Relaxed structures: amorphous Si50Al43B7 oxynitride with 12% N

A learned potential made each cell by melting and quenching, and DFT then relaxed it at 0 K.

A cell of the glass, with its volume free (Al16B3N7O54Si18), relaxed in r2SCAN+rVV10:
98
Lattice="10.8884 0 0 0 10.8884 0 0 0 10.8884" pbc="T T T"
O 4.877 2.429 0.142
O 6.885 9.316 0.152
Al 3.487 10.662 0.237
O 0.368 0.912 0.286
O 0.887 4.298 0.318
O 1.798 6.817 0.276
Si 7.892 10.56 0.306
O 3.629 8.874 0.55
O 6.505 6.067 0.929
Al 5.383 9.091 0.951
O 7.311 0.941 1.085
Al 7.051 4.382 1.082
O 9.409 10.088 1.109
O 4.936 10.797 1.335
Al 2.212 8.033 1.438
Al 5.742 1.661 1.498
O 8.692 4.319 1.524
O 2.527 0.109 1.691
Si 1.198 1.066 1.672
O 1.966 2.482 1.798
Si 1.139 3.872 1.85
O 0.818 8.889 1.969
B 6.485 6.759 2.056
O 6.128 3.389 2.186
O 5.676 7.912 2.235
O 1.886 5.041 2.58
O 10.75 3.393 2.719
Al 10.258 9.422 2.741
O 0.241 0.641 2.876
O 4.679 1.691 3.013
Si 9.343 4.12 2.953
O 3.085 7.527 3.025
O 9.035 8.175 3.046
Al 3.805 0.171 3.058
N 7.098 6.267 3.31
O 4.466 5.161 3.357
Al 4.85 3.358 3.504
O 9.688 5.58 3.604
Al 2.829 5.899 3.648
Al 4.629 8.178 3.749
Si 8.664 6.841 3.801
O 8.473 3.247 4.043
N 4.741 9.884 4.137
Si 5.781 5.744 4.238
O 10.317 9.995 4.531
N 2.545 0.234 4.597
Al 0.693 0.343 4.557
O 3.517 3.212 4.795
O 6.092 4.231 4.828
O 5.072 6.972 4.958
Si 7.539 3.533 5.33
O 2.082 5.537 5.317
O 0.341 7.688 5.277
O 8.707 6.936 5.466
Si 3.818 10.245 5.515
Al 2.865 1.745 5.627
O 0.715 1.691 5.77
Al 10.267 9.023 6.017
O 6.991 2.283 6.112
B 9.147 5.764 6.071
Si 0.947 6.521 6.142
Al 3.105 4.239 6.192
O 8.258 4.71 6.176
O 3.565 8.825 6.317
N 4.226 0.676 6.604
N 10.455 5.608 6.697
O 0.718 9.731 6.916
Al 5.958 1.299 7.114
O 2.708 2.784 7.134
O 4.211 5.1 7.123
O 9.026 9.427 7.206
Si 0.215 1.742 7.336
O 1.878 7.049 7.364
O 9.653 1.075 7.51
Si 3.106 8.082 7.688
O 7.056 0.207 7.829
O 0.183 3.243 7.959
Si 8.606 10.755 8.036
O 1.37 0.876 8.205
Al 3.444 1.483 8.221
Si 10.469 4.722 8.154
O 5.165 2.336 8.42
Si 1.238 10.093 8.371
Si 4.025 5.57 8.646
O 4.164 7.204 8.567
O 2.608 9.283 8.647
O 8.924 4.457 8.691
O 2.62 5.095 9.311
O 0.168 5.702 9.266
B 8.08 3.949 9.474
O 5.086 4.765 9.557
O 3.367 0.646 9.71
O 0.367 9.715 9.689
Si 5.487 3.202 9.791
N 8.846 10.845 9.773
N 7.137 3.497 10.252
Si 1.414 5.549 10.308
Si 10.291 10.603 10.634

A cell of the glass, with its volume free (Al16B3N7O54Si18), relaxed in r2SCAN+rVV10:
98
Lattice="10.5824 0 0 0 10.5824 0 0 0 10.5824" pbc="T T T"
O 6.722 5.279 0.003
O 1.113 5.458 0.086
O 8.934 1.199 0.223
O 3.71 1.41 0.185
Si 4.391 2.871 0.373
O 1.541 8.009 0.363
O 0.615 2.897 0.467
O 6.545 9.7 0.462
Al 8.268 10.158 0.535
O 3.155 3.841 0.793
N 3.85 9.333 1.01
Al 9.716 2.436 1.169
N 9.434 9 1.215
Si 3.605 0.362 1.464
Al 7.394 5.149 1.547
Al 1.643 6.381 1.537
O 5.502 2.817 1.565
O 8.431 3.645 1.683
O 3.385 6.498 1.668
Al 5.561 9.353 1.983
O 8.226 6.568 2.057
O 2.351 0.934 2.336
Si 9.274 7.764 2.316
N 4.912 0.43 2.521
O 5.803 5.118 2.547
Si 4.7 6.358 2.514
O 0.134 6.895 2.527
O 5.65 7.628 2.5
O 1.442 4.964 2.784
Si 5.587 1.864 2.883
O 9.767 1.845 2.958
O 7.163 1.621 3.329
Al 8.378 2.964 3.333
O 6.902 9.487 3.254
O 0.527 10.467 3.613
Si 0.253 5.547 3.65
B 9.992 0.66 3.771
Si 2.014 0.48 3.864
O 9.444 4.611 3.903
O 9.028 8.155 3.899
O 4.975 2.776 4.151
O 4.298 5.959 4.154
O 7.254 3.944 4.331
Al 5.508 4.5 4.284
Al 6.94 8.003 4.316
Al 7.263 0.12 4.519
O 3.048 10.053 4.52
N 9.087 0.236 4.75
O 5.101 8.266 4.91
O 1.861 1.684 4.951
O 7.35 6.345 4.951
Si 8.262 5.025 5.081
O 0.277 6.057 5.143
Si 4.006 7.095 5.348
Si 9.239 9.161 5.255
O 5.721 0.496 5.359
O 2.499 7.539 5.431
Al 4.475 9.852 5.429
O 7.629 9.048 5.673
Al 5.408 2.246 5.924
O 5.178 4.366 6.054
Al 0.97 7.216 6.203
O 10.414 8.561 6.169
Si 2.224 1.942 6.518
O 8.65 4.354 6.489
O 6.96 2.376 6.649
O 1.676 3.501 6.566
O 3.907 1.78 6.751
N 4.583 6.639 6.876
B 5.249 5.367 7.021
O 4.099 9.339 7.152
Si 8.203 3.03 7.426
O 9.322 1.907 7.722
O 1.292 6.102 7.669
N 1.92 0.873 7.764
Si 1.251 4.388 7.821
Si 4.616 7.951 8.01
O 5.999 5.255 8.121
Al 3.709 0.344 8.152
O 10.384 4.407 8.546
O 6.044 8.383 8.664
B 1.383 10.579 8.753
O 5.316 0.331 8.881
O 7.731 3.506 8.915
Al 9.341 0.755 8.997
O 2.245 3.851 9.009
Al 0.114 6.004 9.203
O 7.959 10.191 9.193
O 3.64 7.642 9.28
O 2.582 9.915 9.329
N 0.156 10.233 9.291
Si 6.421 4.331 9.357
Si 6.372 9.821 9.352
O 9.84 7.393 9.453
O 5.162 3.331 9.628
Al 10.522 8.714 10.32
Si 2.955 8.659 10.378
Si 1.745 3.909 10.568

A cell of the glass, with its volume free (Al17B3N8O56Si19), relaxed in r2SCAN+rVV10:
103
Lattice="11.1216 0 0 0 11.1216 0 0 0 11.1216" pbc="T T T"
Si 8.89 8.24 0.013
Al 9.169 1.976 0.132
N 4.067 6.799 0.07
O 9.062 6.656 0.176
Al 8.019 5.29 0.389
B 1.656 2.755 0.671
O 2.272 10.175 0.754
O 4.444 2.271 0.929
O 7.974 1.006 1.038
O 1.583 4.079 0.984
Al 3.582 0.616 1.118
Al 6.243 1.604 1.084
O 10.405 2.152 1.326
O 8.926 9.233 1.298
O 5.507 0.037 1.496
O 2.169 1.822 1.621
Si 3.506 6.622 1.672
O 8.117 4.835 2.039
Al 8.362 10.666 1.983
O 3.684 8.24 2.104
Al 4.618 3.592 2.185
O 10.699 5.189 2.218
O 4.341 5.302 2.178
Si 2.61 9.463 2.17
Si 1.153 4.884 2.349
N 1.904 6.439 2.391
O 6.178 2.736 2.55
O 3.548 10.703 2.71
Si 10.255 1.864 2.897
Si 9.376 4.749 3.03
Al 5.339 10.374 3.093
O 9.371 0.434 3.202
N 1.391 9.216 3.307
O 7.231 10.302 3.384
O 0.529 1.259 3.483
Al 2.177 2.255 3.48
O 1.481 3.853 3.549
O 3.953 2.743 3.644
N 9.587 3.18 3.684
Si 1.567 7.525 3.75
O 9.027 8.362 4.073
O 5.403 8.82 4.14
Al 5.606 2.144 4.208
Al 1 10.8 4.248
O 9.217 5.733 4.311
O 5.075 0.416 4.51
Al 7.354 8.781 4.472
Al 8.273 0.313 4.63
O 7.284 1.725 4.626
O 0.271 7.141 4.647
O 2.979 7.337 4.615
O 2.416 0.804 4.671
Si 9.766 7.149 4.856
Al 8.576 2.858 5.11
Si 4.166 8.271 5.174
Si 3.693 0.098 5.352
O 3.394 9.667 5.481
O 7.056 7.536 5.601
O 9.369 1.389 5.814
O 8.071 10.161 5.826
O 0.152 10.722 5.753
O 7.717 4.091 5.9
O 5.483 2.631 6.17
O 9.413 7.246 6.5
O 5.293 5.093 6.566
O 4.702 7.672 6.559
Si 10.517 0.639 6.693
O 3.851 0.634 6.834
Si 6.398 3.951 6.758
Si 7.862 7.502 6.982
B 8.42 9.987 7.152
Si 4.856 1.714 7.434
Si 5.326 6.458 7.44
O 0.17 1.637 7.663
O 9.546 10.7 7.697
O 6.94 6.521 7.886
N 7.742 8.997 7.905
O 6.127 0.894 8.051
O 6.865 3.608 8.264
O 4.069 2.585 8.461
N 4.457 6.369 8.856
O 5.245 8.899 9.324
B 6.478 0.854 9.383
Al 0.516 1.492 9.373
Si 6.817 9.232 9.361
Al 10.274 10.443 9.434
O 0.902 10.851 9.4
O 2.773 8.727 9.558
Si 4.062 7.794 9.75
O 7.055 10.81 9.803
Si 6.924 3.543 9.885
O 9.965 1.022 9.995
O 9.895 8.936 10.062
Al 2.433 10.316 10.113
Al 4.133 2.396 10.199
N 6.237 1.993 10.279
Si 4.738 5.447 10.323
O 3.552 0.6 10.394
O 1.452 2.375 10.489
O 3.888 4.113 10.478
O 8.463 3.509 10.598
N 6.39 4.956 10.646
O 7.358 8.348 10.572

A cell of the glass, with its volume free (Al16B3N7O56Si19), relaxed in r2SCAN+rVV10:
101
Lattice="10.543 0 0 0 10.543 0 0 0 10.543" pbc="T T T"
Al 9.874 1.248 0.131
O 0.548 0.05 0.163
O 9.653 5.091 0.169
Si 4.106 2.236 0.292
O 7.142 6.107 0.261
O 5.614 1.625 0.378
O 7.458 3.603 0.478
O 4.403 6.247 0.6
O 6.952 8.94 0.577
Al 5.985 7.472 0.651
N 8.179 0.963 0.788
O 0.371 2.567 0.935
Si 6.996 2.148 1.021
Si 1.673 7.006 0.973
O 3.043 1.317 1.113
O 4.05 3.668 1.05
Al 0.403 4.371 1.092
O 0.171 7.565 1.159
Si 7.779 9.981 1.435
N 1.94 5.365 1.502
Si 3.646 5.13 1.592
Al 2.803 9.904 1.619
Al 8.435 5.407 1.882
Al 1.597 1.813 1.954
O 9.183 9.492 2.059
O 2.487 7.944 2.159
Si 9.807 8.055 2.409
O 6.672 2.334 2.591
O 9.973 4.566 2.563
O 8.678 6.974 2.589
O 5.89 7.578 2.602
O 1.541 0.248 2.789
O 6.945 5.068 2.773
O 6.826 10.265 2.849
O 4.314 5.533 3.023
O 3.898 10.213 2.977
O 2.062 3.17 3.118
Si 5.839 6.05 3.335
Si 6.988 1.189 3.662
O 0.268 8.291 3.686
Al 0.649 4.357 3.84
Al 1.957 7.5 3.892
Al 6.221 8.85 3.95
Si 2.728 0.109 4.042
B 3.1 2.719 4.018
O 4.355 3.223 4.146
O 8.463 1.447 4.186
O 1.283 5.872 4.445
O 5.867 1.13 4.798
N 2.729 1.59 4.849
O 10.43 3.206 4.853
O 6.053 6.505 4.89
O 7.681 8.935 4.911
N 2.242 9.275 4.957
O 4.916 9.042 5.074
Al 0.386 9.428 5.123
O 0.027 0.547 5.21
Si 9.674 1.847 5.156
O 3.26 7.007 5.256
Si 5.335 2.585 5.361
O 6.718 3.395 5.605
Si 3.579 8.547 5.778
O 2.387 4.036 6.032
Al 2.193 5.766 6.061
O 10.042 8.579 6.276
Si 8.448 8.659 6.323
Si 2.729 2.47 6.415
Si 6.516 6.683 6.429
O 8.062 7.05 6.62
O 9.107 2.201 6.72
N 4.407 2.386 6.758
O 6.072 5.243 7.136
Al 7.347 3.606 7.224
O 1.52 6.836 7.223
O 5.848 7.864 7.274
O 1.57 1.896 7.366
O 3.56 8.789 7.395
O 8.087 9.885 7.359
Al 8.257 0.955 7.894
Al 0.067 2.533 7.894
O 6.861 2.063 8.079
O 3.962 5.724 8.131
Al 5.096 1.558 8.233
B 5.139 5.108 8.168
Si 4.995 8.886 8.205
O 5.396 10.393 8.4
O 0.245 4.141 8.5
N 8.153 4.617 8.566
Si 0.931 7.434 8.593
O 9.997 6.742 8.749
O 0.806 9.058 8.866
O 9.593 1.531 8.971
Si 9.676 5.19 9.034
O 3.832 2.187 9.283
O 5.608 4.456 9.289
Al 3.685 6.711 9.554
O 4.941 8.006 9.614
Si 7.108 4.742 9.893
N 1.96 6.915 9.864
B 1.31 9.713 9.979
O 2.562 9.466 10.5
